Relaxed structures: Pbcm CaNb2O4(010) on Pn-3m Cu2O(111)

2 cells of CaNb2O4(010) on 2 of Cu2O(111), with [001] along [10-1]; the film is strained by +2.9% and +2.8% in the plane and −0.9% along its normal. The learned potential PET-MAD placed the film on the substrate, for up to three pairs of terminations. DFT then relaxed up to 6 Å on each side of the interface, with the rest of the substrate held and the rest of the film rigid, and the same atoms of each slab alone.

The interface (16 Ca, 72 Cu, 32 Nb and 100 O atoms), relaxed in r2SCAN+rVV10:
220
Lattice="5.996 0 0 0 10.3853 0 0 0 60.48" pbc="T T F"
O 2.999 1.243 7.473
O 0.001 6.436 7.473
Cu 1.519 0.443 8.127
Cu 4.487 0.474 8.144
Cu 2.973 2.923 8.139
Cu 4.517 5.636 8.127
Cu 1.489 5.667 8.144
Cu 5.971 8.116 8.139
Cu 0.066 2.376 8.357
Cu 3.064 7.569 8.357
O 2.997 4.707 8.63
O 5.995 9.9 8.63
O 5.98 3.453 9.919
O 2.982 8.646 9.919
Cu 3.002 4.97 10.469
Cu 5.988 5.177 10.497
Cu 0.004 10.162 10.469
Cu 2.99 10.37 10.497
Cu 1.473 2.617 10.591
Cu 4.5 2.603 10.584
Cu 1.502 7.796 10.584
Cu 4.471 7.809 10.591
O 2.985 1.713 11.105
O 5.983 6.906 11.105
O 0 0 12.303
O 2.998 5.193 12.303
Cu 0 1.731 12.915
Cu 2.998 1.731 12.915
Cu 1.499 4.327 12.915
Cu 4.497 4.327 12.915
Cu 0 6.923 12.915
Cu 2.998 6.923 12.915
Cu 1.499 9.52 12.915
Cu 4.497 9.52 12.915
O 0 3.462 13.527
O 2.998 8.654 13.527
O 2.998 1.731 14.751
O 0 6.923 14.751
Cu 1.499 0.865 15.363
Cu 4.497 0.865 15.363
Cu 0 3.462 15.363
Cu 2.998 3.462 15.363
Cu 1.499 6.058 15.363
Cu 4.497 6.058 15.363
Cu 0 8.654 15.363
Cu 2.998 8.654 15.363
O 0 0 15.975
O 2.998 5.193 15.975
O 0 3.462 17.199
O 2.998 8.654 17.199
Cu 0 0 17.811
Cu 2.998 0 17.811
Cu 1.499 2.596 17.811
Cu 4.497 2.596 17.811
Cu 0 5.193 17.811
Cu 2.998 5.193 17.811
Cu 1.499 7.789 17.811
Cu 4.497 7.789 17.811
O 2.998 1.731 18.423
O 0 6.923 18.423
O 0 0 19.646
O 2.998 5.193 19.646
Cu 0 1.731 20.259
Cu 2.998 1.731 20.259
Cu 1.499 4.327 20.259
Cu 4.497 4.327 20.259
Cu 0 6.923 20.259
Cu 2.998 6.923 20.259
Cu 1.499 9.52 20.259
Cu 4.497 9.52 20.259
O 0 3.462 20.87
O 2.998 8.654 20.87
O 2.998 1.731 22.094
O 0 6.923 22.094
Cu 1.499 0.865 22.706
Cu 4.497 0.865 22.706
Cu 0 3.462 22.706
Cu 2.998 3.462 22.706
Cu 1.499 6.058 22.706
Cu 4.497 6.058 22.706
Cu 0 8.654 22.706
Cu 2.998 8.654 22.706
O 5.992 0.001 23.333
O 3.002 5.193 23.334
O 5.795 3.452 24.521
O 3.179 8.67 24.523
Cu 2.976 0.058 24.987
Cu 0 5.228 24.977
Cu 1.272 2.555 25.144
Cu 4.254 2.624 25.075
Cu 1.706 7.758 25.122
Cu 4.717 7.823 25.057
Cu 2.763 5.049 25.162
Cu 0.217 10.238 25.163
O 2.789 1.745 25.738
O 0.19 6.929 25.69
O 2.501 4.938 26.996
O 0.455 10.112 27.001
Cu 3.535 0.931 27.301
Cu 5.428 6.173 27.277
Cu 5.937 1.466 27.409
Cu 3.013 6.671 27.417
Cu 0.908 4.139 27.519
Cu 4.121 4.129 27.459
Cu 2.038 9.312 27.54
Cu 4.849 9.277 27.469
O 5.513 3.098 28.135
O 3.436 8.294 28.163
Ca 4.545 2.25 30.042
Ca 4.448 7.434 30.043
O 4.495 3.921 31.548
O 4.497 9.112 31.547
O 3.021 1.384 31.552
O 5.979 1.381 31.552
O 1.499 3.939 31.617
O 3.013 6.572 31.554
O 5.972 6.576 31.553
O 1.498 9.131 31.617
Nb 1.501 0.464 32.781
Nb 4.496 0.48 32.766
Nb 0.009 3.103 32.821
Nb 2.99 3.101 32.818
Nb 1.495 5.656 32.783
Nb 4.497 5.673 32.768
Nb 0.007 8.294 32.818
Nb 2.988 8.295 32.821
O 4.496 3.985 34.047
O 4.497 9.178 34.046
O 3.013 1.334 34.107
O 5.982 1.333 34.107
O 1.499 3.947 34.09
O 3.011 6.526 34.108
O 5.98 6.527 34.108
O 1.497 9.14 34.089
Ca 1.5 2.276 35.667
Ca 1.5 7.468 35.667
Ca 4.498 0.3 35.777
Ca 4.498 5.492 35.777
O 0.037 1.25 37.345
O 2.981 1.252 37.349
O 0.037 6.443 37.345
O 2.981 6.445 37.349
O 1.521 3.81 37.416
O 4.502 3.85 37.37
O 1.521 9.002 37.416
O 4.502 9.043 37.37
Nb 4.512 2.121 38.616
Nb 4.512 7.314 38.616
Nb 1.514 2.12 38.714
Nb 0.012 4.689 38.661
Nb 3.009 4.688 38.668
Nb 1.514 7.313 38.714
Nb 0.012 9.881 38.661
Nb 3.009 9.881 38.668
O 4.519 3.809 39.914
O 4.519 9.002 39.914
O 3.034 1.248 39.986
O 5.982 1.254 39.981
O 1.504 3.851 39.961
O 3.034 6.441 39.986
O 5.982 6.447 39.981
O 1.504 9.044 39.961
Ca 1.502 0.302 41.553
Ca 1.502 5.494 41.553
Ca 4.5 2.278 41.664
Ca 4.5 7.471 41.664
O 0.024 1.327 43.239
O 2.968 1.331 43.236
O 0.024 6.52 43.239
O 2.968 6.523 43.236
O 4.497 3.919 43.259
O 1.482 3.959 43.304
O 4.497 9.112 43.259
O 1.482 9.152 43.304
Nb 4.488 0.455 44.503
Nb 4.488 5.647 44.503
Nb 1.49 0.455 44.603
Nb 2.993 3.081 44.55
Nb 5.991 3.082 44.556
Nb 1.49 5.648 44.603
Nb 2.993 8.274 44.55
Nb 5.991 8.275 44.556
O 1.5 3.918 45.848
O 4.484 3.96 45.803
O 1.5 9.111 45.848
O 4.484 9.153 45.803
O 3.02 1.323 45.869
O 5.966 1.329 45.873
O 3.02 6.515 45.869
O 5.966 6.522 45.873
Ca 1.5 2.276 47.443
Ca 1.5 7.468 47.443
Ca 4.498 0.3 47.553
Ca 4.498 5.492 47.553
O 0.014 1.255 49.116
O 2.993 1.254 49.116
O 4.503 3.811 49.127
O 0.014 6.448 49.116
O 2.993 6.447 49.116
O 4.503 9.003 49.127
O 1.505 3.804 49.163
O 1.505 8.996 49.163
Nb 4.502 2.126 50.443
Nb 3.017 4.672 50.407
Nb 5.989 4.673 50.408
Nb 4.502 7.319 50.443
Nb 3.017 9.865 50.407
Nb 5.989 9.865 50.408
Nb 1.504 2.108 50.457
Nb 1.504 7.301 50.457
O 4.503 3.845 51.638
O 4.503 9.038 51.638
O 0.001 1.226 51.715
O 3.01 1.226 51.715
O 1.504 3.817 51.734
O 0.001 6.418 51.715
O 3.01 6.419 51.715
O 1.504 9.009 51.734
Ca 1.509 0.361 53.035
Ca 1.509 5.553 53.035

The strained slab of Pbcm CaNb2O4(010) alone (16 Ca, 32 Nb and 64 O atoms), relaxed in r2SCAN+rVV10:
112
Lattice="5.996 0 0 0 10.3853 0 0 0 36" pbc="T T F"
Ca 4.492 2.219 6.524
Ca 4.492 7.411 6.524
O 3.013 1.37 7.904
O 5.972 1.37 7.904
O 4.492 3.918 7.894
O 3.013 6.563 7.904
O 5.972 6.563 7.904
O 4.492 9.111 7.894
O 1.494 3.93 7.978
O 1.494 9.123 7.978
Nb 1.494 0.457 9.16
Nb 4.492 0.474 9.152
Nb 0.008 3.096 9.199
Nb 2.981 3.096 9.199
Nb 1.494 5.649 9.16
Nb 4.492 5.666 9.152
Nb 0.008 8.289 9.199
Nb 2.981 8.289 9.199
O 4.492 3.977 10.429
O 4.492 9.169 10.429
O 3.005 1.326 10.486
O 5.98 1.327 10.486
O 1.494 3.941 10.47
O 3.005 6.519 10.486
O 5.98 6.519 10.486
O 1.494 9.133 10.47
Ca 1.496 2.271 12.057
Ca 1.496 7.464 12.057
Ca 4.494 0.295 12.168
Ca 4.494 5.488 12.168
O 0.033 1.246 13.735
O 2.977 1.248 13.739
O 0.033 6.439 13.735
O 2.977 6.441 13.739
O 1.517 3.805 13.806
O 4.498 3.846 13.76
O 1.517 8.998 13.806
O 4.498 9.039 13.76
Nb 4.508 2.117 15.006
Nb 4.508 7.31 15.006
Nb 1.51 2.116 15.104
Nb 0.008 4.685 15.051
Nb 3.005 4.684 15.058
Nb 1.51 7.309 15.104
Nb 0.008 9.877 15.051
Nb 3.005 9.877 15.058
O 4.514 3.805 16.304
O 4.514 8.998 16.304
O 3.03 1.244 16.376
O 5.978 1.25 16.371
O 1.5 3.847 16.351
O 3.03 6.437 16.376
O 5.978 6.443 16.371
O 1.5 9.04 16.351
Ca 1.498 0.298 17.944
Ca 1.498 5.49 17.944
Ca 4.496 2.274 18.054
Ca 4.496 7.466 18.054
O 0.019 1.323 19.629
O 2.964 1.327 19.626
O 4.493 3.915 19.649
O 0.019 6.516 19.629
O 2.964 6.519 19.626
O 4.493 9.107 19.649
O 1.478 3.955 19.695
O 1.478 9.148 19.695
Nb 4.484 0.451 20.893
Nb 2.989 3.077 20.941
Nb 5.987 3.078 20.946
Nb 4.484 5.643 20.893
Nb 2.989 8.269 20.941
Nb 5.987 8.271 20.946
Nb 1.486 0.451 20.993
Nb 1.486 5.644 20.993
O 1.496 3.914 22.238
O 4.48 3.956 22.194
O 1.496 9.107 22.238
O 4.48 9.149 22.194
O 3.016 1.318 22.259
O 5.962 1.325 22.263
O 3.016 6.511 22.259
O 5.962 6.518 22.263
Ca 1.496 2.271 23.833
Ca 1.496 7.464 23.833
Ca 4.494 0.295 23.943
Ca 4.494 5.488 23.943
O 0.01 1.251 25.506
O 2.989 1.25 25.506
O 4.499 3.807 25.517
O 0.01 6.444 25.506
O 2.989 6.443 25.506
O 4.499 8.999 25.517
O 1.501 3.799 25.553
O 1.501 8.992 25.553
Nb 1.5 2.104 26.847
Nb 4.498 2.122 26.833
Nb 3.013 4.668 26.798
Nb 5.985 4.669 26.798
Nb 1.5 7.297 26.847
Nb 4.498 7.315 26.833
Nb 3.013 9.861 26.798
Nb 5.985 9.861 26.798
O 4.499 3.841 28.028
O 4.499 9.034 28.028
O 3.006 1.222 28.105
O 5.993 1.221 28.105
O 1.5 3.813 28.124
O 3.006 6.415 28.105
O 5.993 6.414 28.105
O 1.5 9.005 28.124
Ca 1.505 0.357 29.426
Ca 1.505 5.549 29.426

The interface (16 Ca, 72 Cu, 32 Nb and 100 O atoms), relaxed in r2SCAN+rVV10:
220
Lattice="5.996 0 0 0 10.3853 0 0 0 60.48" pbc="T T F"
O 2.999 1.243 7.374
O 0.001 6.436 7.374
Cu 1.519 0.443 8.028
Cu 4.487 0.474 8.044
Cu 2.973 2.923 8.04
Cu 4.517 5.636 8.028
Cu 1.489 5.667 8.044
Cu 5.971 8.116 8.04
Cu 0.066 2.376 8.257
Cu 3.064 7.569 8.257
O 2.997 4.707 8.53
O 5.995 9.9 8.53
O 5.98 3.453 9.82
O 2.982 8.646 9.82
Cu 3.002 4.97 10.369
Cu 5.988 5.177 10.398
Cu 0.004 10.162 10.369
Cu 2.99 10.37 10.398
Cu 1.473 2.617 10.492
Cu 4.5 2.603 10.485
Cu 1.502 7.796 10.485
Cu 4.471 7.809 10.492
O 2.985 1.713 11.005
O 5.983 6.906 11.005
O 0 0 12.203
O 2.998 5.193 12.203
Cu 0 1.731 12.815
Cu 2.998 1.731 12.815
Cu 1.499 4.327 12.815
Cu 4.497 4.327 12.815
Cu 0 6.923 12.815
Cu 2.998 6.923 12.815
Cu 1.499 9.52 12.815
Cu 4.497 9.52 12.815
O 0 3.462 13.427
O 2.998 8.654 13.427
O 2.998 1.731 14.651
O 0 6.923 14.651
Cu 1.499 0.865 15.263
Cu 4.497 0.865 15.263
Cu 0 3.462 15.263
Cu 2.998 3.462 15.263
Cu 1.499 6.058 15.263
Cu 4.497 6.058 15.263
Cu 0 8.654 15.263
Cu 2.998 8.654 15.263
O 0 0 15.875
O 2.998 5.193 15.875
O 0 3.462 17.099
O 2.998 8.654 17.099
Cu 0 0 17.711
Cu 2.998 0 17.711
Cu 1.499 2.596 17.711
Cu 4.497 2.596 17.711
Cu 0 5.193 17.711
Cu 2.998 5.193 17.711
Cu 1.499 7.789 17.711
Cu 4.497 7.789 17.711
O 2.998 1.731 18.323
O 0 6.923 18.323
O 0 0 19.547
O 2.998 5.193 19.547
Cu 0 1.731 20.159
Cu 2.998 1.731 20.159
Cu 1.499 4.327 20.159
Cu 4.497 4.327 20.159
Cu 0 6.923 20.159
Cu 2.998 6.923 20.159
Cu 1.499 9.52 20.159
Cu 4.497 9.52 20.159
O 0 3.462 20.771
O 2.998 8.654 20.771
O 2.998 1.731 21.995
O 0 6.923 21.995
Cu 1.499 0.865 22.607
Cu 4.497 0.865 22.607
Cu 0 3.462 22.607
Cu 2.998 3.462 22.607
Cu 1.499 6.058 22.607
Cu 4.497 6.058 22.607
Cu 0 8.654 22.607
Cu 2.998 8.654 22.607
O 0.004 0.001 23.231
O 2.994 5.194 23.231
O 0.186 3.474 24.423
O 2.81 8.669 24.423
Cu 3.004 0.054 24.898
Cu 5.988 5.245 24.897
Cu 1.721 2.633 24.975
Cu 4.707 2.572 25.033
Cu 1.276 7.827 24.975
Cu 4.285 7.766 25.032
Cu 3.213 5.062 25.061
Cu 5.778 10.251 25.061
O 3.193 1.752 25.617
O 5.799 6.944 25.612
O 3.447 4.956 26.897
O 5.541 10.143 26.896
Cu 2.464 0.994 27.219
Cu 0.528 6.19 27.217
Cu 0.042 1.501 27.307
Cu 2.95 6.697 27.314
Cu 1.835 4.138 27.369
Cu 5.034 4.161 27.432
Cu 1.158 9.328 27.373
Cu 3.954 9.351 27.437
O 0.43 3.133 28.059
O 2.562 8.327 28.07
Ca 1.427 2.267 29.932
Ca 1.543 7.458 29.932
O 0.058 1.406 31.544
O 2.9 1.409 31.545
O 1.482 3.917 31.542
O 4.479 3.972 31.534
O 0.064 6.601 31.545
O 2.907 6.598 31.545
O 1.482 9.109 31.542
O 4.48 9.165 31.534
Nb 4.477 2.248 32.705
Nb 3.002 4.822 32.746
Nb 5.958 4.825 32.744
Nb 4.482 7.441 32.705
Nb 3.001 10.017 32.744
Nb 5.957 10.015 32.746
Nb 1.482 2.271 32.875
Nb 1.481 7.463 32.875
O 4.48 3.927 34.002
O 1.481 4.02 34.045
O 4.479 9.12 34.001
O 1.482 9.213 34.044
O 3.021 1.375 34.091
O 5.937 1.375 34.09
O 3.022 6.567 34.091
O 5.939 6.567 34.09
Ca 1.483 0.432 35.636
Ca 1.483 5.625 35.636
Ca 4.481 2.408 35.747
Ca 4.481 7.601 35.747
O 0.019 1.457 37.314
O 2.964 1.455 37.319
O 4.485 4.05 37.339
O 2.964 6.648 37.319
O 0.019 6.65 37.314
O 4.485 9.243 37.339
O 1.504 4.091 37.385
O 1.504 9.283 37.385
Nb 4.495 0.587 38.585
Nb 2.992 3.212 38.638
Nb 5.991 3.212 38.631
Nb 4.495 5.779 38.585
Nb 2.992 8.405 38.638
Nb 5.991 8.404 38.631
Nb 1.497 0.587 38.684
Nb 1.497 5.78 38.684
O 1.486 4.049 39.93
O 4.501 4.091 39.883
O 1.486 9.242 39.93
O 4.501 9.284 39.883
O 3.017 1.46 39.955
O 5.964 1.453 39.951
O 5.964 6.646 39.951
O 3.017 6.652 39.955
Ca 1.484 2.406 41.523
Ca 1.484 7.599 41.523
Ca 4.482 0.43 41.633
Ca 4.482 5.622 41.633
O 0.006 1.38 43.209
O 2.951 1.377 43.205
O 4.48 3.981 43.228
O 0.006 6.573 43.209
O 2.951 6.57 43.205
O 4.48 9.174 43.228
O 1.465 3.941 43.274
O 1.465 9.133 43.274
Nb 4.471 2.253 44.473
Nb 2.976 4.819 44.52
Nb 5.973 4.818 44.526
Nb 4.471 7.445 44.473
Nb 2.976 10.012 44.52
Nb 5.973 10.011 44.526
Nb 1.473 2.253 44.573
Nb 1.473 7.445 44.573
O 3.003 1.385 45.838
O 5.949 1.378 45.842
O 4.466 3.94 45.773
O 1.483 3.982 45.818
O 3.003 6.578 45.838
O 5.949 6.571 45.842
O 4.466 9.133 45.773
O 1.483 9.175 45.818
Ca 1.483 0.432 47.412
Ca 1.483 5.625 47.412
Ca 4.481 2.408 47.523
Ca 4.481 7.601 47.523
O 0.032 1.469 49.07
O 2.94 1.469 49.07
O 4.484 4.015 49.115
O 0.032 6.662 49.07
O 2.94 6.662 49.07
O 4.484 9.208 49.115
O 1.485 4.095 49.169
O 1.485 9.288 49.169
Nb 4.485 0.578 50.287
Nb 4.485 5.77 50.287
Nb 0.006 3.209 50.426
Nb 2.967 3.207 50.427
Nb 0.006 8.401 50.426
Nb 2.967 8.399 50.427
Nb 1.486 0.589 50.465
Nb 1.486 5.782 50.465
O 3.049 1.432 51.657
O 5.921 1.435 51.656
O 1.486 4.07 51.669
O 4.486 4.105 51.666
O 3.049 6.624 51.657
O 5.921 6.627 51.656
O 1.486 9.263 51.669
O 4.486 9.298 51.666
Ca 4.492 0.592 53.129
Ca 4.492 5.785 53.129

The strained slab of Pbcm CaNb2O4(010) alone (16 Ca, 32 Nb and 64 O atoms), relaxed in r2SCAN+rVV10:
112
Lattice="5.996 0 0 0 10.3853 0 0 0 38.4" pbc="T T F"
Ca 1.478 7.133 7.626
Ca 1.479 0.578 7.729
O 0.019 1.343 9.137
O 2.938 1.344 9.137
O 1.478 9.106 9.081
O 1.479 3.977 9.197
O 4.477 3.975 9.178
O 0.047 6.584 9.17
O 2.91 6.584 9.17
O 4.476 9.163 9.184
Nb 4.477 2.24 10.329
Nb 1.479 2.272 10.437
Nb 2.987 4.801 10.394
Nb 5.966 4.801 10.394
Nb 4.476 7.435 10.358
Nb 3.009 10.004 10.417
Nb 5.944 10.004 10.417
Nb 1.479 7.451 10.506
O 4.477 3.908 11.645
O 3.007 1.379 11.71
O 5.947 1.379 11.709
O 1.478 3.989 11.686
O 3.013 6.565 11.732
O 5.94 6.564 11.732
O 4.476 9.106 11.667
O 1.478 9.197 11.689
Ca 1.48 0.427 13.283
Ca 1.48 5.62 13.283
Ca 4.479 2.403 13.393
Ca 4.479 7.596 13.393
O 0.017 1.453 14.96
O 2.962 1.45 14.965
O 4.482 4.045 14.985
O 1.501 4.086 15.031
O 0.017 6.645 14.96
O 2.962 6.643 14.965
O 4.482 9.238 14.985
O 1.501 9.278 15.031
Nb 4.493 0.582 16.231
Nb 4.493 5.774 16.231
Nb 1.494 0.582 16.33
Nb 2.989 3.207 16.284
Nb 5.988 3.207 16.277
Nb 1.494 5.775 16.33
Nb 2.989 8.4 16.284
Nb 5.988 8.399 16.277
O 4.499 4.086 17.529
O 4.499 9.279 17.529
O 5.962 1.448 17.597
O 3.015 1.455 17.601
O 1.484 4.044 17.576
O 3.015 6.647 17.601
O 5.962 6.641 17.597
O 1.484 9.237 17.576
Ca 1.482 2.401 19.169
Ca 1.482 7.594 19.169
Ca 4.48 0.425 19.279
Ca 4.48 5.617 19.279
O 0.004 1.375 20.855
O 2.949 1.372 20.851
O 1.463 3.936 20.92
O 4.478 3.977 20.874
O 0.004 6.568 20.855
O 2.949 6.565 20.851
O 1.463 9.129 20.92
O 4.478 9.169 20.874
Nb 4.468 2.248 22.119
Nb 4.468 7.441 22.119
Nb 1.47 2.248 22.218
Nb 2.973 4.815 22.166
Nb 5.971 4.813 22.172
Nb 1.47 7.44 22.218
Nb 2.973 10.007 22.166
Nb 5.971 10.006 22.172
O 4.464 3.935 23.419
O 4.464 9.128 23.419
O 3.001 1.38 23.484
O 5.947 1.373 23.488
O 1.48 3.977 23.464
O 3.001 6.573 23.484
O 5.947 6.566 23.488
O 1.48 9.17 23.464
Ca 1.48 0.427 25.058
Ca 1.48 5.62 25.058
Ca 4.479 2.403 25.169
Ca 4.479 7.596 25.169
O 0.03 1.465 26.716
O 2.937 1.464 26.716
O 0.03 6.657 26.716
O 2.937 6.657 26.716
O 4.482 4.01 26.761
O 1.483 4.09 26.815
O 4.482 9.203 26.761
O 1.483 9.283 26.815
Nb 4.482 0.573 27.933
Nb 4.482 5.765 27.933
Nb 1.484 0.585 28.111
Nb 0.004 3.204 28.072
Nb 2.965 3.202 28.073
Nb 1.484 5.777 28.111
Nb 0.004 8.396 28.072
Nb 2.965 8.394 28.073
O 3.047 1.427 29.303
O 5.919 1.43 29.302
O 1.484 4.066 29.315
O 4.484 4.1 29.312
O 3.047 6.62 29.303
O 5.919 6.622 29.302
O 1.484 9.258 29.315
O 4.484 9.293 29.312
Ca 4.489 0.587 30.775
Ca 4.489 5.78 30.775
